Relaxed structures from a DFT study of B on Si's site next to interstitial F in SiO2 (P3221)

They can include metastable forms and reference structures, such as a clean host or a free molecule. Learned potentials proposed many of the starting structures, and made any amorphous part.

A periodic cell (BFO96Si47, charge -1, net moment 1 μB), relaxed in HSE06:
145
Lattice="-12.4556 4.3147 0 -2.4911 -12.9442 0 7.4733 4.3147 10.9336" pbc="T T T"
Si -3.726 -6.354 0.001
Si -11.195 -2.089 0.024
Si -8.655 2.245 0.009
O -2.3 -5.968 0.645
O -4.761 -10.337 0.699
O -7.262 -6.174 0.723
O -12.222 -6.097 0.668
O -4.747 -1.828 0.692
O -12.21 2.506 0.695
O -7.23 2.505 0.716
O -9.81 -1.839 0.807
O -2.277 -11.076 1.085
O -9.764 -6.912 1.059
O -12.329 -2.568 1.077
O -2.25 -2.558 1.056
O -7.258 -2.486 1.115
O -9.722 1.798 1.134
O -4.732 1.804 1.114
O -4.747 -6.845 1.156
Si -3.669 -10.745 1.825
Si -11.164 -6.575 1.791
Si -6.181 -6.572 1.845
Si -1.289 -6.544 1.769
Si -3.651 -2.253 1.789
Si -11.153 2.054 1.827
Si -6.151 2.059 1.828
Si -8.664 -2.249 1.859
O -1.971 -7.874 2.363
O -11.711 -7.891 2.533
O 0.814 -3.633 2.518
O -6.622 0.699 2.547
O -6.625 -7.914 2.612
O -9.04 -3.616 2.614
O -4.13 -3.581 2.561
O -1.65 0.854 2.575
O -3.469 -1.045 2.832
O -3.544 -9.547 2.895
O -10.925 -5.399 2.857
O -6.047 -5.36 2.901
O -1.07 -5.436 2.919
O -8.529 -1.06 2.941
O 1.409 -1.103 2.935
O -6.012 3.221 2.935
B -2.967 -8.342 3.173
Si -5.066 -4.321 3.645
Si -0.131 -4.334 3.622
Si -2.583 0.05 3.612
Si -7.57 -8.651 3.695
Si -10.041 -4.333 3.657
Si -7.569 0.013 3.657
Si -10.154 4.353 3.656
O -3.486 -7.604 4.195
F -0.917 -9.46 4.316
O -10.988 -3.221 4.332
O -1.077 -3.23 4.313
O -3.599 1.061 4.336
O -8.532 -7.57 4.401
O -5.98 -3.244 4.418
O -8.487 1.122 4.373
O 1.335 1.065 4.393
O -4.121 -5.099 4.689
O 0.798 -5.029 4.742
O -1.655 -0.696 4.699
O -9.163 3.643 4.722
O -9.159 -5.051 4.801
O -6.643 -0.718 4.754
O -4.158 3.576 4.802
Si -3.637 -6.496 5.345
Si 1.306 -6.387 5.446
Si -1.191 -2.057 5.417
Si 1.302 2.338 5.446
Si -8.663 -6.407 5.512
Si -6.154 -2.059 5.496
Si -3.69 2.186 5.494
Si -8.663 2.308 5.454
O -2.24 -6.231 6.097
O -9.725 -1.789 6.149
O 0.239 -1.834 6.113
O -0.008 3.166 6.05
O -7.223 -6.144 6.188
O -4.751 -1.764 6.219
O -2.309 2.342 6.242
O 2.745 2.479 6.21
O -7.257 2.614 6.175
O -4.735 -6.941 6.449
O -2.26 -2.507 6.535
O -4.824 1.724 6.546
O 0.26 -6.851 6.58
O -7.241 -2.505 6.602
O 2.733 -2.481 6.574
O -7.216 6.088 6.65
O 0.44 1.346 6.748
Si -6.099 -6.62 7.243
Si -0.995 2.095 7.193
Si -1.178 -6.58 7.256
Si -8.678 -2.252 7.283
Si -3.642 -2.211 7.304
Si 1.297 -2.236 7.256
Si 3.792 2.038 7.321
Si -6.203 2.078 7.272
O 3.298 -7.938 7.977
O -4.11 -3.565 8.04
O 0.861 -3.604 7.983
O -6.76 0.734 7.96
O -4.082 4.985 8.007
O -1.61 -7.869 8.095
O 3.338 0.676 8.053
O -1.572 0.766 8.05
O -5.907 -5.439 8.328
O -1.075 -5.333 8.28
O 3.877 -5.413 8.407
O 1.378 -1.069 8.361
O -3.464 -1.046 8.388
O -5.993 3.212 8.396
O -0.974 3.189 8.428
O 3.933 3.201 8.44
Si 2.386 -8.634 9.113
Si -5.054 -4.316 9.106
Si -0.125 -4.294 9.054
Si -7.628 0.004 9.098
Si 2.306 0.019 9.095
Si -2.524 0.065 9.101
Si -5.05 4.307 9.105
Si -0.094 4.318 9.126
O 1.473 -7.525 9.835
O -6.042 -3.259 9.824
O -1.053 -3.184 9.758
O -3.532 1.1 9.831
O 1.387 1.131 9.804
O -5.992 5.433 9.767
O -1.069 5.403 9.831
O 3.908 -3.233 9.864
O -6.631 -0.71 10.14
O -4.142 -5.013 10.239
O 0.764 -5.028 10.183
O 3.173 -0.718 10.237
O 5.836 3.627 10.218
O -1.664 -0.677 10.266
O -4.17 3.613 10.265
O 0.843 3.672 10.278
Si 1.305 -6.351 10.924
Si -6.17 -2.054 10.901
Si -1.207 -2.071 10.917
Si 6.308 2.249 10.902
Si 1.289 2.276 10.932

A periodic cell (BFO96Si47, charge -1, net moment 1 μB), relaxed in DD-r2SCAN (41.7% exact exchange):
145
Lattice="-12.2604 4.2471 0 -2.4521 -12.7414 0 7.3562 4.2471 10.7833" pbc="T T T"
Si -3.663 -6.223 0.01
Si -11.011 -2.028 0.023
Si -6.085 -1.991 0.013
Si -8.519 2.228 0.01
O -11.994 -5.997 0.631
O -2.223 -5.872 0.608
O -11.98 2.468 0.645
O -4.644 -10.171 0.66
O -7.103 -6.06 0.684
O -4.633 -1.803 0.652
O -7.078 2.457 0.662
O -9.609 -1.796 0.752
O -2.201 -10.919 1.105
O -9.568 -6.795 1.08
O -12.092 -2.532 1.1
O -2.173 -2.52 1.093
O -4.618 1.773 1.137
O -4.633 -6.725 1.185
O -7.1 -2.468 1.154
O -9.532 1.772 1.162
Si -1.26 -6.466 1.748
Si -3.602 -10.609 1.806
Si -10.984 -6.501 1.768
Si -6.08 -6.492 1.83
Si -3.592 -2.253 1.775
Si -8.525 -2.243 1.837
Si -10.977 2.001 1.803
Si -6.052 1.997 1.8
O -1.964 -7.793 2.284
O -11.55 -7.831 2.443
O 0.771 -3.617 2.449
O -6.555 -7.845 2.53
O -8.953 -3.612 2.529
O -4.099 -3.588 2.488
O -6.552 0.638 2.474
O -1.664 0.789 2.5
O -3.501 -9.447 2.9
O -10.794 -5.38 2.884
O -1.084 -5.393 2.922
O -5.99 -5.332 2.928
O -3.459 -1.087 2.855
O 1.342 -1.12 2.933
O -5.963 3.125 2.931
O -8.426 -1.098 2.952
B -2.931 -8.237 3.128
Si -7.495 -8.519 3.64
Si -9.925 -4.272 3.615
Si -5.015 -4.267 3.612
Si -0.161 -4.267 3.578
Si -7.485 0.009 3.611
Si -2.585 0.043 3.571
Si -10.032 4.289 3.596
O -3.438 -7.465 4.117
O -10.848 -3.133 4.247
O -1.089 -3.139 4.223
O -3.589 1.081 4.243
F -0.916 -9.213 4.269
O -8.436 -7.406 4.294
O -5.906 -3.156 4.335
O -8.39 1.146 4.272
O 1.291 1.127 4.258
O -4.073 -4.998 4.674
O 0.762 -4.909 4.718
O -6.565 -0.662 4.734
O -1.662 -0.642 4.683
O -9.066 3.632 4.699
O -9.037 -4.923 4.777
O -4.141 3.556 4.777
Si -3.562 -6.392 5.285
Si -1.159 -1.999 5.348
Si 1.292 2.349 5.349
Si -8.521 -6.284 5.434
Si 1.297 -6.262 5.38
Si -6.043 -1.999 5.431
Si -3.644 2.169 5.422
Si -8.526 2.299 5.377
O -2.157 -6.144 5.998
O -9.522 -1.76 6.029
O 0.286 -1.798 5.99
O -7.104 2.58 6.047
O 0.013 3.154 6.004
O -7.069 -6.054 6.06
O -4.623 -1.725 6.1
O -2.247 2.304 6.112
O 2.742 2.447 6.076
O -4.617 -6.853 6.406
O 0.307 -6.733 6.544
O -2.168 -2.47 6.496
O 2.736 -2.439 6.527
O -4.718 1.689 6.506
O -7.077 -2.458 6.565
O 0.459 1.33 6.63
O -7.068 5.99 6.589
Si -5.999 -6.548 7.146
Si -0.974 2.046 7.087
Si -1.141 -6.496 7.18
Si -8.531 -2.238 7.19
Si -3.568 -2.196 7.21
Si 1.287 -2.218 7.159
Si -6.115 2.024 7.176
Si 3.735 1.988 7.213
O 3.225 -7.856 7.836
O 0.824 -3.587 7.838
O -6.704 0.684 7.811
O -4.072 -3.553 7.888
O 3.253 0.63 7.903
O -1.56 0.708 7.893
O -4.062 4.86 7.862
O -1.586 -7.784 7.986
O -1.09 -5.278 8.22
O -5.848 -5.397 8.253
O 3.776 -5.37 8.339
O -3.43 -1.07 8.324
O 1.326 -1.09 8.289
O -5.95 3.122 8.327
O -0.973 3.097 8.341
O 3.836 3.12 8.351
Si -0.15 -4.213 8.94
Si 2.312 -8.495 8.988
Si -5.006 -4.251 8.979
Si -7.553 0.007 8.98
Si 2.238 0.024 8.974
Si -2.505 0.071 8.975
Si -5.019 4.239 8.984
Si -0.123 4.247 9.016
O -5.974 -3.165 9.649
O -1.057 -3.073 9.589
O -3.498 1.138 9.648
O 1.333 1.158 9.637
O -5.943 5.388 9.6
O 1.416 -7.357 9.658
O 3.803 -3.137 9.698
O -1.097 5.35 9.661
O -6.561 -0.653 10.044
O -4.106 -4.896 10.134
O 0.727 -4.894 10.095
O 3.099 -0.654 10.141
O 5.7 3.61 10.121
O -1.656 -0.606 10.169
O -4.144 3.602 10.164
O 0.781 3.648 10.202
Si 1.292 -6.223 10.778
Si -6.068 -1.999 10.752
Si -1.175 -2 10.772
Si 6.208 2.236 10.757

A periodic cell (BFO96Si47, charge -1, net moment 1 μB), relaxed in r2SCAN:
145
Lattice="-12.2978 4.2601 0 -2.4596 -12.7802 0 7.3787 4.2601 10.8319" pbc="T T T"
Si -3.668 -6.228 0.011
Si -11.041 -2.024 0.022
Si -6.099 -1.99 0.018
Si -8.542 2.244 0.006
O -4.632 -10.195 0.638
O -12.006 -6 0.62
O -2.204 -5.882 0.594
O -4.622 -1.797 0.635
O -11.99 2.488 0.625
O -7.073 2.471 0.633
O -7.098 -6.057 0.663
O -9.609 -1.79 0.726
O -2.183 -10.973 1.13
O -9.57 -6.82 1.104
O -12.103 -2.554 1.13
O -2.152 -2.535 1.126
O -4.625 -6.752 1.209
O -7.093 -2.499 1.186
O -9.535 1.77 1.19
O -4.607 1.768 1.165
Si -3.609 -10.658 1.812
Si -11.01 -6.533 1.778
Si -6.096 -6.523 1.836
Si -1.259 -6.497 1.76
Si -8.547 -2.266 1.842
Si -3.6 -2.274 1.788
Si -11.006 1.998 1.811
Si -6.069 1.991 1.805
O -1.978 -7.842 2.274
O -11.587 -7.891 2.424
O 0.769 -3.656 2.437
O -6.585 -7.903 2.507
O -8.994 -3.658 2.51
O -4.119 -3.637 2.475
O -6.58 0.609 2.459
O -1.68 0.758 2.487
O -3.529 -9.498 2.934
O -10.849 -5.427 2.934
O -3.499 -1.117 2.903
O -6.033 -5.376 2.971
O -1.108 -5.427 2.962
O -8.473 -1.127 2.988
O 1.322 -1.142 2.97
O -6.015 3.117 2.962
B -2.95 -8.274 3.14
Si -7.537 -8.545 3.65
Si -9.968 -4.287 3.635
Si -5.041 -4.288 3.632
Si -0.171 -4.279 3.597
Si -7.522 0.005 3.626
Si -2.612 0.04 3.592
Si -10.072 4.302 3.609
O -3.462 -7.485 4.129
O -10.901 -3.123 4.246
O -1.111 -3.129 4.223
O -3.632 1.101 4.24
O 1.278 1.154 4.247
F -0.914 -9.197 4.285
O -8.486 -7.404 4.281
O -5.946 -3.152 4.333
O -8.442 1.163 4.266
O -4.086 -4.995 4.722
O -1.674 -0.613 4.732
O -9.097 3.671 4.741
O -9.063 -4.904 4.825
O 0.763 -4.894 4.764
O -6.588 -0.636 4.777
O -4.168 3.594 4.816
Si -3.563 -6.409 5.316
Si 1.312 -6.269 5.408
Si -1.154 -1.992 5.375
Si -3.655 2.187 5.444
Si -8.545 2.315 5.399
Si 1.309 2.375 5.363
Si -8.537 -6.292 5.454
Si -6.052 -1.995 5.455
O -2.131 -6.162 6.008
O -9.519 -1.755 6.036
O 0.317 -1.788 5.995
O -7.097 2.594 6.048
O -7.058 -6.066 6.058
O -4.603 -1.72 6.098
O -2.23 2.327 6.103
O 2.786 2.458 6.073
O 0.04 3.186 6.053
O -4.601 -6.889 6.467
O 0.342 -6.759 6.603
O -7.066 -2.473 6.621
O -2.14 -2.488 6.553
O 2.774 -2.454 6.58
O -4.704 1.687 6.567
O -7.055 5.998 6.639
O 0.485 1.32 6.669
Si -0.966 2.046 7.11
Si -6.013 -6.581 7.181
Si -1.132 -6.525 7.221
Si -8.546 -2.255 7.225
Si -3.571 -2.216 7.242
Si 1.301 -2.232 7.193
Si -6.13 2.02 7.21
Si 3.759 1.983 7.242
O -6.729 0.656 7.822
O -9.062 -3.647 7.853
O -4.09 -3.598 7.89
O 0.827 -3.623 7.853
O 3.267 0.603 7.917
O -1.578 0.682 7.892
O -4.087 4.844 7.877
O -1.576 -7.832 8.025
O -5.896 -5.433 8.317
O -1.117 -5.302 8.281
O 3.767 -5.404 8.401
O -3.467 -1.097 8.388
O 1.312 -1.109 8.351
O -6.003 3.115 8.39
O -0.995 3.088 8.394
O 3.828 3.113 8.406
Si 2.306 -8.519 9.028
Si -5.034 -4.264 9.015
Si -0.16 -4.219 8.983
Si -7.588 0.009 9.022
Si 2.238 0.028 9.015
Si -2.528 0.074 9.009
Si -5.054 4.252 9.027
Si -0.136 4.258 9.061
O -1.079 -3.054 9.608
O -5.988 5.425 9.623
O 1.393 -7.359 9.674
O -6.009 -3.15 9.666
O 3.79 -3.123 9.715
O -3.535 1.162 9.664
O 1.32 1.184 9.657
O -1.13 5.381 9.68
O -6.587 -0.622 10.118
O -4.123 -4.882 10.198
O 0.723 -4.876 10.168
O -1.667 -0.572 10.234
O 3.108 -0.62 10.214
O -4.169 3.641 10.233
O 5.707 3.652 10.194
O 0.763 3.681 10.283
Si 1.299 -6.231 10.826
Si -6.08 -1.993 10.802
Si -1.173 -1.986 10.818
Si 6.23 2.256 10.808
